Relaxed structures from a DFT study of a regular Ga-O bond near the interface of amorphous HfO2 on amorphous InGa3Zn2O8

They can include metastable forms and reference structures, such as a clean host or a free molecule. Learned potentials proposed many of the starting structures, and made any amorphous part.

A reaction's end (Ga30H2Hf40In10O161Zn20), relaxed in r2SCAN:
263
Lattice="11 0 0 0 11 0 0 0 25.96" pbc="T T T"
O 0.613 1.256 0.324
Ga 0.835 4.869 0.399
Ga 1.872 9.379 0.446
O 4.249 0.002 0.633
O 4.563 5.726 0.627
O 0.755 7.93 0.754
O 3.502 8.454 0.822
O 10.152 5.734 0.879
Zn 4.722 1.903 0.987
In 9.679 2.34 0.963
O 7.655 9.965 1.327
Zn 7.241 0.825 1.709
O 7.21 5.832 1.665
H 1.007 7.74 1.749
Zn 7.032 7.955 1.775
In 9.749 9.796 1.829
O 1.87 5.389 1.897
O 1.029 10.278 1.882
Ga 4.503 9.752 2.036
Ga 1.373 1.222 2.086
O 6.254 2.576 2.095
Zn 5.798 4.543 2.057
O 3.123 2 2.198
In 3.534 6.705 2.237
O 0.57 2.944 2.318
O 8.966 7.784 2.317
Ga 8.968 5.754 2.411
O 9.334 0.846 2.466
O 8.899 3.666 2.577
O 5.23 8.067 2.793
Zn 2.63 3.768 2.863
O 5.718 0.047 2.976
O 1.647 7.803 3.027
O 4.387 4.925 3.332
O 3.325 10.108 3.416
Zn 7.479 2.786 3.637
Ga 10.529 3.732 3.574
O 10.512 5.541 3.59
Zn 3.989 0.947 3.713
Ga 1.501 9.635 3.709
Ga 1.191 6.176 3.829
O 1.125 0.689 4.007
O 10.275 9.58 3.976
O 8.146 6.062 4.246
In 10.037 0.674 4.531
In 8.974 7.962 4.511
Ga 6.658 10.609 4.469
O 2.057 4.656 4.554
Ga 5.308 7.875 4.689
O 6.996 8.846 4.712
O 3.495 7.023 4.755
O 7.955 0.918 4.925
O 10.214 2.795 5.071
O 6.56 3.541 5.093
O 3.579 1.952 5.241
Ga 3.794 5.183 5.15
Ga 7.201 5.18 5.509
O 0.872 6.989 5.512
O 1.694 9.501 5.609
O 5.774 6.343 5.654
O 5.782 0.208 5.976
In 1.871 1.028 6.022
H 0.443 6.306 6.069
Ga 2.535 7.922 6.108
Zn 4.99 2.822 6.176
O 4.508 8.619 6.387
O 9.537 8.022 6.524
O 10.765 0.259 6.552
Zn 0.018 9.254 6.67
Ga 7.38 1.042 6.759
Ga 10.524 3.392 6.79
O 4.139 4.515 6.859
Ga 4.71 10.286 7.143
O 7.961 5.189 7.226
O 10.632 5.172 7.204
O 1.085 2.548 7.284
Zn 5.595 7.198 7.379
O 3.063 0.021 7.491
O 6.303 2.307 7.55
O 9.142 2.346 7.583
Ga 9.031 6.668 7.651
O 2.046 7.478 7.835
O 8.286 10.76 7.789
Ga 9.903 0.646 8.198
O 7.328 7.617 8.251
Zn 0.91 5.903 8.39
In 7.711 3.586 8.639
O 5.78 10.395 8.618
O 0.408 9.795 8.658
Ga 4.239 4.639 8.793
O 4.558 6.611 8.906
Ga 7.428 9.407 8.865
Zn 1.789 2.61 9
Ga 2.207 10.284 8.952
Zn 5.461 1.506 9.171
O 3.786 2.85 9.154
O 10.178 6.871 9.195
Ga 2.883 7.37 9.519
O 6.052 4.595 9.606
O 2.376 5.455 9.647
O 3.483 9.156 9.67
O 1.962 0.748 9.999
O 9.907 0.981 10.037
O 7.188 2.022 10.046
Ga 10.723 8.697 10.021
O 8.943 9.295 10.112
In 6.324 6.638 10.197
O 8.873 4.148 10.423
O 6.435 8.835 10.507
O 1.315 7.824 10.624
O 1.129 3.126 10.735
Ga 9.55 5.858 10.688
Ga 4.886 9.893 10.732
O 4.869 0.716 10.813
Ga 8.304 0.927 11.011
Zn 0.486 0.457 11.151
In 3.316 1.983 11.219
O 8.148 6.848 11.192
Ga 1.844 4.77 11.431
Zn 7.175 3.468 11.488
O 3.553 4.01 11.7
O 10.979 5.321 11.685
Ga 7.969 8.793 11.699
O 5.058 6.705 11.866
O 0.075 9.616 11.866
In 10.246 3.15 12.003
O 7.733 10.666 12.219
O 8.309 2.115 12.487
Ga 4.726 5.078 12.528
Ga 1.13 8.053 12.509
O 4.573 9.404 12.454
O 10.945 1.305 12.816
O 2.118 6.333 12.835
O 2.782 0.928 12.932
O 6.25 4.156 12.946
Zn 5.711 8.048 13.22
O 1.293 3.728 13.307
O 10.588 7.409 13.406
O 7.612 8.229 13.394
Zn 10.354 10.421 13.469
Zn 3.462 10.234 13.662
O 9.717 4.203 13.804
Hf 0.26 5.528 13.869
Hf 7.407 0.817 14.083
Hf 1.531 1.942 14.097
O 2.107 8.638 14.068
O 4.318 5.257 14.38
Zn 8.921 7.431 14.559
O 5.715 2.04 14.681
Hf 3.183 6.935 14.714
O 8.92 10.689 14.744
Hf 5.783 4.037 15.016
O 4.921 7.956 14.989
O 0.546 10.844 15.051
O 8.443 2.148 15.333
O 6.125 10.635 15.278
O 1.671 5.67 15.37
O 2.993 2.432 15.494
O 7.365 5.087 15.568
O 10.086 5.964 15.612
O 3.317 10.585 15.555
O 0.34 2.259 15.732
Hf 9.165 4.085 15.806
Hf 9.931 0.871 16.107
Hf 4.603 1.02 16.11
O 7.947 7.896 16.176
Hf 1.565 9.49 16.158
Hf 6.17 8.887 16.44
O 2.689 7.688 16.603
O 10.993 8.134 16.697
O 5.427 3.944 16.994
Hf 1.823 3.02 17.141
O 10.972 4.152 17.069
Hf 0.703 6.239 17.081
O 5.474 7.202 17.549
O 10.143 10.408 17.5
O 5.95 1.222 17.612
O 8.448 4.291 17.704
Hf 9.145 8.52 17.748
Hf 6.867 5.658 17.779
O 3.497 1.911 17.89
O 9.507 1.854 17.885
O 7.509 9.735 17.906
O 2.158 10.119 17.897
O 2.202 4.847 18.014
O 4.957 9.723 17.955
Hf 3.686 8.099 18.431
O 1.033 1.799 18.539
O 8.25 6.868 18.677
Hf 5.292 2.874 18.784
Hf 10.057 3.665 18.896
O 10.761 5.79 18.901
O 1.657 7.533 18.985
Hf 6.418 10.966 19.228
Hf 10.083 0.442 19.253
Hf 2.672 0.532 19.314
O 6.062 4.81 19.38
O 10.145 8.467 19.548
O 3.842 6.494 19.684
O 6.923 2.12 19.799
Hf 1.789 5.641 19.922
O 4.63 0.959 19.986
O 3.248 9.442 20.095
O 8.38 10.828 20.136
O 8.844 4.543 20.237
O 0.783 10.814 20.178
O 0.723 3.923 20.318
O 4.19 3.474 20.409
Hf 9.482 6.508 20.431
O 9.847 2.108 20.476
Hf 0.982 8.794 20.525
O 6.161 9.774 20.951
O 2.354 1.652 21.123
Hf 4.752 5.349 21.169
Hf 7.655 3.259 21.294
O 0.417 6.806 21.268
O 8.083 7.705 21.301
Hf 0.547 2.325 21.547
O 2.661 5.599 21.743
Hf 4.377 9.066 21.84
Hf 8.144 9.637 21.816
O 6.66 4.91 21.945
O 10.316 9.482 21.949
Hf 4.212 2.05 21.966
O 5.312 7.204 22.011
O 2.283 8.44 22.164
O 9.167 5.694 22.44
O 4.205 0 22.484
O 6.232 2.152 22.502
O 4.256 3.994 22.884
Hf 7.282 6.672 22.911
O 8.694 2.848 22.984
O 0.469 3.517 23.137
Hf 1.61 6.756 23.087
O 0.436 0.96 23.234
O 7.244 8.698 23.491
O 8.723 10.734 23.522
Hf 10.717 10.145 23.766
Hf 9.665 4.435 23.939
O 3.179 1.775 24.022
O 0.324 8.185 24.009
O 4.308 8.969 23.973
Hf 7.087 2.212 24.395
O 5.844 5.95 24.404
O 3.133 6.367 24.364
Hf 3.946 10.912 24.508
O 0.34 5.782 24.571
O 6.077 0.301 24.66
Hf 1.265 2.229 24.666
O 8.535 6.515 24.681
Hf 4.102 4.471 24.783
O 1.935 10.301 24.858
Hf 7.523 9.963 25.147
O 8.067 3.872 25.157
Hf 4.699 7.463 25.228
O 5.411 3.002 25.405
O 10.707 3.482 25.549
O 2.308 3.865 25.531
Hf 10.212 7.304 25.482
O 9.643 9.385 25.586
O 8.188 1.206 25.848
Zn 7.208 5.477 25.765
O 6.332 8.367 25.928

A reaction's end (Ga30H2Hf40In10O161Zn20), relaxed in HSE06:
263
Lattice="11 0 0 0 11 0 0 0 25.96" pbc="T T T"
O 6.264 8.395 0.011
Ga 0.873 4.838 0.128
O 0.629 1.301 0.361
Ga 1.808 9.364 0.543
O 4.301 10.972 0.642
O 4.527 5.742 0.715
O 0.485 8.101 0.811
O 10.277 5.849 0.913
O 3.43 8.445 0.89
Zn 4.795 1.87 0.982
In 9.758 2.424 1.087
O 7.73 9.947 1.293
O 1.845 5.51 1.597
Zn 7.316 0.838 1.698
O 7.198 5.84 1.714
Zn 7.067 7.96 1.786
In 9.787 9.791 1.836
O 1.037 10.35 1.949
Ga 1.41 1.258 2.115
O 3.159 2 2.147
O 6.254 2.621 2.127
Zn 5.714 4.569 2.066
Ga 4.506 9.761 2.071
Ga 0.531 6.769 2.182
O 0.597 2.984 2.326
In 3.484 6.751 2.428
O 9.014 7.76 2.371
O 9.343 0.857 2.478
Ga 8.92 5.644 2.538
O 8.972 3.744 2.571
Zn 2.63 3.825 2.624
O 5.213 8.075 2.844
O 5.772 0.058 2.945
O 1.717 7.831 3.132
O 4.222 4.88 3.329
O 3.346 10.169 3.443
O 10.688 5.754 3.5
Zn 7.573 2.907 3.604
Zn 4.043 1.01 3.689
Ga 1.532 9.653 3.734
Ga 0.139 3.98 3.814
O 10.261 9.636 3.984
O 1.164 0.745 4.069
O 8.301 6.032 4.335
Ga 6.713 10.642 4.44
In 10.073 0.776 4.52
O 1.904 4.173 4.474
In 8.972 8.01 4.524
H 0.693 6.433 4.703
Ga 5.351 7.859 4.728
O 7.032 8.88 4.658
O 3.552 6.878 4.834
O 8.002 0.931 4.956
O 10.253 2.947 5.041
O 6.63 3.6 5.082
Ga 3.417 5.016 5.112
O 3.704 1.95 5.271
Ga 7.27 5.209 5.572
O 1.014 6.597 5.609
O 1.637 9.35 5.591
O 5.987 6.476 5.734
O 5.819 0.19 5.952
In 1.921 1.221 6.008
Zn 5.08 2.93 6.142
Ga 2.54 7.836 6.073
H 0.44 6.031 6.204
O 4.49 8.636 6.343
O 9.622 7.995 6.505
O 10.785 0.33 6.563
Zn 0.016 9.333 6.681
Ga 7.367 1.028 6.752
Ga 10.504 3.414 6.805
O 4.064 4.547 6.803
Ga 4.685 10.311 7.082
O 10.663 5.182 7.239
O 1.095 2.624 7.303
O 8.021 5.197 7.289
O 3.022 0.028 7.416
Zn 5.58 7.254 7.405
O 6.331 2.32 7.545
O 9.157 2.385 7.619
Ga 9.017 6.727 7.679
O 2.028 7.476 7.819
O 8.286 10.788 7.812
Ga 9.897 0.686 8.196
O 7.346 7.661 8.26
Zn 0.879 5.946 8.469
O 5.756 10.405 8.567
In 7.707 3.597 8.668
O 0.399 9.818 8.675
Ga 4.216 4.668 8.753
O 4.536 6.645 8.905
Ga 7.409 9.44 8.866
Ga 2.196 10.325 8.906
Zn 1.79 2.644 9.022
Zn 5.465 1.522 9.155
O 3.783 2.883 9.152
O 10.154 6.89 9.23
O 6.027 4.638 9.534
Ga 2.864 7.401 9.496
O 3.449 9.189 9.645
O 2.381 5.471 9.666
O 1.967 0.774 9.983
O 9.897 0.987 10.041
Ga 10.715 8.725 10.034
O 7.173 2.051 10.077
O 8.927 9.315 10.126
In 6.304 6.644 10.188
O 8.854 4.16 10.464
O 6.404 8.852 10.487
O 1.305 7.824 10.619
Ga 9.525 5.869 10.716
Ga 4.851 9.898 10.716
O 4.855 0.715 10.782
O 1.109 3.147 10.752
Ga 8.3 0.941 11.011
Zn 0.487 0.47 11.136
In 3.33 1.987 11.206
O 8.115 6.862 11.18
Ga 1.843 4.783 11.438
Zn 7.221 3.469 11.551
O 3.536 3.994 11.725
O 10.963 5.328 11.698
Ga 7.933 8.816 11.681
O 5.072 6.674 11.869
O 0.084 9.618 11.856
In 10.267 3.151 12.026
O 7.691 10.69 12.207
O 4.532 9.385 12.425
O 8.351 2.103 12.499
Ga 4.724 5.057 12.533
Ga 1.122 8.039 12.502
O 10.987 1.308 12.824
O 2.102 6.325 12.834
O 2.81 0.949 12.925
O 6.228 4.123 12.976
Zn 5.691 8.049 13.2
O 1.284 3.736 13.326
O 10.581 7.409 13.409
O 7.593 8.25 13.37
Zn 10.383 10.432 13.465
Zn 3.436 10.225 13.645
O 9.713 4.194 13.815
Hf 0.246 5.525 13.874
Hf 7.415 0.802 14.087
Hf 1.568 1.958 14.095
O 2.098 8.618 14.062
O 4.301 5.244 14.378
Zn 8.916 7.47 14.53
O 5.733 2.022 14.709
Hf 3.173 6.922 14.71
O 8.925 10.681 14.727
Hf 5.739 4.013 15.044
O 4.916 7.932 14.976
O 0.53 10.787 15.061
O 8.476 2.129 15.334
O 6.124 10.614 15.271
O 1.658 5.674 15.367
O 3.034 2.442 15.496
O 3.294 10.579 15.541
O 7.329 5.049 15.598
O 10.077 5.941 15.618
O 0.409 2.19 15.753
Hf 9.137 4.081 15.81
Hf 9.947 0.844 16.101
Hf 4.606 0.98 16.11
O 7.955 7.885 16.157
Hf 1.566 9.452 16.157
Hf 6.164 8.853 16.427
O 2.702 7.672 16.599
O 10.994 8.1 16.711
O 5.413 3.939 17.03
Hf 1.83 2.979 17.149
O 10.959 4.107 17.058
Hf 0.679 6.194 17.079
O 10.107 10.375 17.494
O 5.948 1.196 17.609
O 5.487 7.174 17.553
O 8.445 4.265 17.721
Hf 9.133 8.484 17.742
Hf 6.85 5.609 17.803
O 9.531 1.826 17.877
O 3.499 1.865 17.882
O 4.941 9.696 17.918
O 7.487 9.683 17.898
O 2.149 10.074 17.901
O 2.177 4.818 18.006
Hf 3.686 8.066 18.431
O 1.055 1.76 18.552
O 8.243 6.833 18.68
Hf 5.279 2.825 18.796
Hf 10.059 3.638 18.901
O 10.758 5.751 18.912
O 1.661 7.499 18.985
Hf 10.076 0.41 19.244
Hf 6.407 10.924 19.206
Hf 2.677 0.485 19.308
O 6.087 4.743 19.422
O 10.138 8.422 19.541
O 3.835 6.433 19.662
O 6.914 2.082 19.794
Hf 1.782 5.61 19.914
O 4.63 0.921 19.978
O 3.268 9.404 20.084
O 8.363 10.794 20.105
O 0.778 10.776 20.173
O 0.738 3.883 20.314
O 8.868 4.513 20.277
O 9.877 2.067 20.445
O 4.195 3.428 20.427
Hf 9.463 6.494 20.442
Hf 0.967 8.76 20.502
O 6.143 9.735 20.913
O 2.375 1.584 21.121
Hf 4.738 5.312 21.17
Hf 7.59 3.26 21.271
O 0.412 6.782 21.265
O 8.06 7.678 21.318
Hf 0.572 2.267 21.511
O 2.66 5.581 21.737
Hf 8.098 9.622 21.792
Hf 4.378 9.038 21.854
O 10.264 9.461 21.92
Hf 4.217 1.995 21.988
O 6.633 4.905 21.975
O 5.288 7.171 22
O 2.288 8.429 22.13
O 6.226 2.143 22.503
O 9.129 5.717 22.491
O 4.252 10.953 22.514
O 8.696 2.792 22.908
O 4.242 3.959 22.889
Hf 7.227 6.676 22.941
O 0.483 3.441 23.112
Hf 1.64 6.762 23.058
O 0.433 0.916 23.216
O 7.155 8.718 23.457
O 8.666 10.741 23.477
Hf 10.655 10.141 23.723
Hf 9.676 4.334 23.825
O 3.175 1.695 24.002
O 0.345 8.203 23.953
O 4.267 8.913 24.001
Hf 7.107 2.209 24.399
O 3.099 6.345 24.399
O 0.303 5.78 24.476
O 5.789 5.962 24.456
Hf 3.941 10.851 24.546
O 6.097 0.312 24.693
Hf 1.279 2.147 24.655
O 8.433 6.679 24.74
Hf 4.147 4.476 24.765
O 8.03 3.966 24.996
O 1.942 10.301 24.953
Hf 7.498 9.924 25.125
Hf 4.626 7.45 25.344
O 5.426 3.003 25.397
O 2.334 3.801 25.441
Hf 10.187 7.354 25.358
O 10.676 3.481 25.509
O 9.6 9.408 25.476
Zn 7.228 5.508 25.798
O 8.225 1.334 25.891

A reaction's end (Ga30H2Hf40In10O161Zn20), relaxed in HSE06:
263
Lattice="11 0 0 0 11 0 0 0 25.96" pbc="T T T"
O 0.617 1.266 0.335
Ga 0.823 4.892 0.371
Ga 1.862 9.387 0.457
O 4.243 0.004 0.629
O 4.552 5.744 0.623
O 0.757 7.929 0.744
O 3.492 8.463 0.823
O 10.139 5.758 0.864
Zn 4.707 1.908 0.986
In 9.701 2.33 0.977
O 7.66 9.977 1.31
Zn 7.239 0.837 1.686
O 7.21 5.834 1.666
H 0.994 7.726 1.719
Zn 7.02 7.958 1.778
In 9.729 9.803 1.843
O 1.86 5.394 1.865
O 1.007 10.275 1.891
Ga 4.488 9.756 2.033
Ga 1.367 1.214 2.102
O 6.242 2.582 2.096
Zn 5.785 4.556 2.056
O 3.109 2 2.199
In 3.516 6.707 2.228
O 0.559 2.923 2.34
O 8.952 7.799 2.331
Ga 8.97 5.77 2.409
O 9.327 0.849 2.48
O 8.902 3.666 2.567
Zn 2.598 3.778 2.829
O 5.204 8.07 2.796
O 5.71 0.045 2.957
O 1.656 7.795 3.029
O 4.364 4.938 3.32
O 3.306 10.123 3.4
Zn 7.474 2.808 3.624
Ga 10.516 3.729 3.577
O 10.517 5.532 3.559
Zn 3.98 0.955 3.709
Ga 1.496 9.631 3.713
Ga 1.178 6.183 3.834
O 1.115 0.682 4.027
O 10.248 9.591 3.981
O 8.175 6.066 4.257
Ga 6.652 10.599 4.437
In 10.031 0.677 4.548
O 2.041 4.654 4.531
In 8.957 7.976 4.519
Ga 5.297 7.863 4.687
O 6.983 8.842 4.687
O 3.491 7.008 4.77
O 7.948 0.88 4.946
O 10.21 2.799 5.079
O 6.566 3.566 5.079
Ga 3.764 5.171 5.133
O 3.59 1.945 5.251
Ga 7.216 5.194 5.515
O 0.868 6.968 5.518
O 1.677 9.48 5.602
O 5.798 6.357 5.654
O 5.745 0.176 5.937
In 1.874 1.053 6.022
H 0.435 6.288 6.074
Ga 2.519 7.91 6.103
Zn 5.008 2.839 6.165
O 4.498 8.608 6.378
O 9.534 8.029 6.522
O 10.766 0.28 6.574
Zn 0.012 9.274 6.688
Ga 7.302 0.957 6.752
Ga 10.553 3.417 6.789
O 4.144 4.523 6.838
Ga 4.686 10.269 7.128
O 7.979 5.193 7.228
O 10.655 5.195 7.182
O 1.117 2.575 7.27
Zn 5.593 7.2 7.377
O 3.046 0.008 7.476
O 6.327 2.289 7.534
O 9.205 2.416 7.643
Ga 9.034 6.678 7.651
O 2.057 7.472 7.832
O 8.288 10.773 7.794
Ga 9.875 0.706 8.189
O 7.328 7.623 8.247
Zn 0.907 5.925 8.395
In 7.719 3.583 8.638
O 5.8 10.405 8.563
O 0.433 9.769 8.668
Ga 4.252 4.645 8.774
O 4.556 6.612 8.909
Ga 7.429 9.404 8.86
Zn 1.805 2.611 8.998
Ga 2.211 10.286 8.953
Zn 5.471 1.511 9.17
O 3.799 2.862 9.156
O 10.169 6.863 9.202
Ga 2.882 7.371 9.513
O 6.063 4.612 9.56
O 2.378 5.456 9.647
O 3.486 9.158 9.666
O 1.969 0.752 9.997
O 9.893 0.958 10.036
Ga 10.728 8.696 10.024
O 7.184 2.038 10.057
O 8.942 9.284 10.108
In 6.321 6.636 10.19
O 8.87 4.148 10.443
O 6.425 8.844 10.49
O 1.321 7.817 10.626
O 1.117 3.13 10.729
Ga 9.544 5.855 10.696
Ga 4.875 9.883 10.746
O 4.854 0.699 10.789
Ga 8.301 0.939 11.014
Zn 0.478 0.457 11.134
In 3.325 1.978 11.212
O 8.137 6.85 11.172
Ga 1.842 4.766 11.417
Zn 7.213 3.478 11.516
O 3.543 3.996 11.704
O 10.979 5.321 11.688
Ga 7.959 8.803 11.682
O 5.081 6.678 11.866
O 0.084 9.608 11.858
In 10.267 3.15 12.02
O 7.719 10.678 12.21
O 8.338 2.111 12.492
Ga 4.718 5.061 12.53
Ga 1.133 8.04 12.507
O 4.571 9.388 12.457
O 10.978 1.307 12.814
O 2.12 6.327 12.838
O 2.809 0.942 12.932
O 6.229 4.127 12.955
Zn 5.719 8.033 13.219
O 1.294 3.725 13.31
O 10.597 7.403 13.406
O 7.62 8.232 13.369
Zn 10.387 10.431 13.468
Zn 3.457 10.228 13.658
O 9.727 4.2 13.807
Hf 0.269 5.524 13.867
Hf 7.422 0.81 14.089
Hf 1.556 1.945 14.097
O 2.109 8.63 14.066
O 4.318 5.253 14.377
Zn 8.929 7.451 14.546
O 5.735 2.033 14.703
Hf 3.186 6.932 14.714
O 8.937 10.694 14.734
Hf 5.771 4.029 15.027
O 4.928 7.942 14.989
O 0.553 10.826 15.059
O 8.471 2.141 15.334
O 6.137 10.63 15.284
O 1.675 5.676 15.369
O 3.017 2.436 15.496
O 7.356 5.07 15.575
O 10.094 5.954 15.609
O 3.318 10.586 15.553
O 0.381 2.233 15.741
Hf 9.159 4.089 15.804
Hf 9.949 0.864 16.106
Hf 4.613 1.006 16.116
O 7.962 7.91 16.167
Hf 1.578 9.475 16.162
Hf 6.174 8.874 16.445
O 2.701 7.686 16.602
O 0.001 8.123 16.708
O 5.434 3.944 17.01
Hf 1.833 3.007 17.142
O 10.971 4.135 17.062
Hf 0.696 6.219 17.077
O 10.129 10.4 17.5
O 5.951 1.211 17.622
O 5.489 7.191 17.553
O 8.455 4.284 17.703
Hf 6.864 5.633 17.793
Hf 9.146 8.511 17.751
O 9.527 1.846 17.884
O 3.504 1.901 17.886
O 7.502 9.713 17.916
O 2.169 10.105 17.898
O 2.189 4.841 18.009
O 4.96 9.707 17.951
Hf 3.689 8.087 18.434
O 1.05 1.785 18.539
O 8.255 6.855 18.674
Hf 5.292 2.856 18.794
Hf 10.065 3.657 18.896
O 10.767 5.776 18.905
O 1.665 7.524 18.99
Hf 6.418 10.951 19.23
Hf 10.088 0.436 19.251
Hf 2.672 0.523 19.312
O 6.076 4.78 19.398
O 10.146 8.451 19.551
O 3.839 6.467 19.672
O 6.918 2.107 19.813
Hf 1.787 5.634 19.919
O 4.626 0.953 19.985
O 3.26 9.427 20.093
O 8.384 10.819 20.13
O 8.854 4.53 20.24
O 0.79 10.797 20.166
O 0.727 3.913 20.318
O 4.193 3.467 20.416
Hf 9.48 6.502 20.428
O 9.872 2.094 20.466
Hf 0.98 8.783 20.522
O 6.167 9.776 20.955
O 2.355 1.641 21.123
Hf 4.739 5.345 21.175
Hf 7.629 3.278 21.291
O 0.417 6.802 21.267
O 8.091 7.706 21.306
Hf 0.553 2.32 21.549
O 2.657 5.604 21.741
Hf 4.381 9.071 21.841
Hf 8.15 9.637 21.814
O 10.319 9.49 21.948
Hf 4.207 2.046 21.969
O 6.643 4.922 21.952
O 5.305 7.208 21.998
O 2.281 8.441 22.156
O 9.15 5.692 22.438
O 4.213 0.002 22.491
O 6.223 2.168 22.51
O 4.241 3.992 22.884
Hf 7.271 6.683 22.907
O 8.681 2.852 22.967
O 0.457 3.507 23.14
Hf 1.61 6.766 23.081
O 0.437 0.963 23.242
O 7.232 8.71 23.481
O 8.729 10.723 23.526
Hf 10.721 10.148 23.765
Hf 9.661 4.429 23.923
O 3.168 1.767 24.024
O 0.326 8.192 24.006
O 4.3 8.973 23.972
Hf 7.078 2.231 24.397
O 5.833 5.967 24.405
O 3.13 6.376 24.362
Hf 3.943 10.913 24.511
O 0.33 5.787 24.558
O 6.083 0.311 24.672
Hf 1.261 2.237 24.672
O 8.526 6.551 24.67
Hf 4.097 4.486 24.776
O 1.933 10.304 24.872
O 8.046 3.904 25.114
Hf 7.523 9.962 25.138
Hf 4.69 7.473 25.234
O 5.398 3.016 25.407
O 2.3 3.876 25.512
Hf 10.206 7.315 25.467
O 10.696 3.491 25.557
O 9.649 9.389 25.591
Zn 7.218 5.506 25.759
O 8.195 1.247 25.851
O 6.324 8.376 25.93
